Relaxed point defects in Zr2UC3 (C2/m)

Each is one defect in a periodic cell, named by the atoms that it adds and removes. Nearby atoms may have rearranged, and its site needn't be the most stable one. Unless it was free, the lattice is the bulk crystal's, which may come from another functional.

One C vacancy (C29U10Zr20, net moment 2.8 μB), relaxed in r2SCAN:
59
Lattice="7.8186 0 -5.5585 6.8501 -5.0812 5.5706 13.7001 -20.3246 11.1412" pbc="T T T"
C 10.739 -3.386 -1.371
Zr 11.75 -5.071 0.022
U 8.798 -3.388 0.013
C 15.665 -8.46 1.384
C 12.736 -6.79 1.378
C 9.764 -5.081 1.409
C 6.859 -3.367 1.376
Zr 16.676 -13.655 2.834
Zr 13.602 -11.842 2.849
Zr 16.677 -10.104 2.84
Zr 13.697 -8.49 2.79
Zr 10.76 -6.763 2.79
Zr 7.831 -5.08 2.787
Zr 4.9 -3.391 2.792
C 17.615 -15.233 4.174
C 14.661 -13.526 4.192
C 11.702 -11.864 4.209
C 17.593 -11.874 4.198
C 14.687 -10.168 4.168
C 11.716 -8.448 4.205
C 8.788 -6.793 4.197
C 5.916 -5.043 4.198
U 18.592 -16.932 5.59
Zr 15.646 -15.246 5.581
U 12.708 -13.551 5.585
U 18.579 -13.543 5.59
U 9.735 -11.89 5.58
U 15.65 -11.854 5.56
Zr 12.697 -10.168 5.587
U 9.776 -8.48 5.576
U 6.858 -6.758 5.575
C 19.602 -18.596 6.949
C 16.642 -16.959 6.948
C 13.7 -11.876 6.944
C 22.495 -20.323 6.991
C 19.551 -15.251 6.98
C 13.676 -15.243 6.967
C 10.775 -13.539 6.952
C 16.64 -13.525 6.95
C 10.73 -10.174 6.982
Zr 14.671 -16.913 8.343
Zr 14.678 -13.551 8.349
Zr 23.48 -22.015 8.368
Zr 20.551 -20.318 8.366
Zr 17.6 -18.649 8.363
Zr 11.744 -15.251 8.351
Zr 17.593 -15.242 8.366
Zr 11.739 -11.838 8.367
C 18.611 -20.326 9.745
C 15.65 -18.626 9.748
C 15.652 -15.238 9.73
C 21.506 -22.044 9.778
C 12.716 -16.948 9.771
C 12.71 -13.527 9.769
Zr 13.668 -15.177 11.047
U 19.566 -22.026 11.142
Zr 16.648 -20.343 11.15
U 13.753 -18.604 11.143
C 17.635 -22.051 12.515
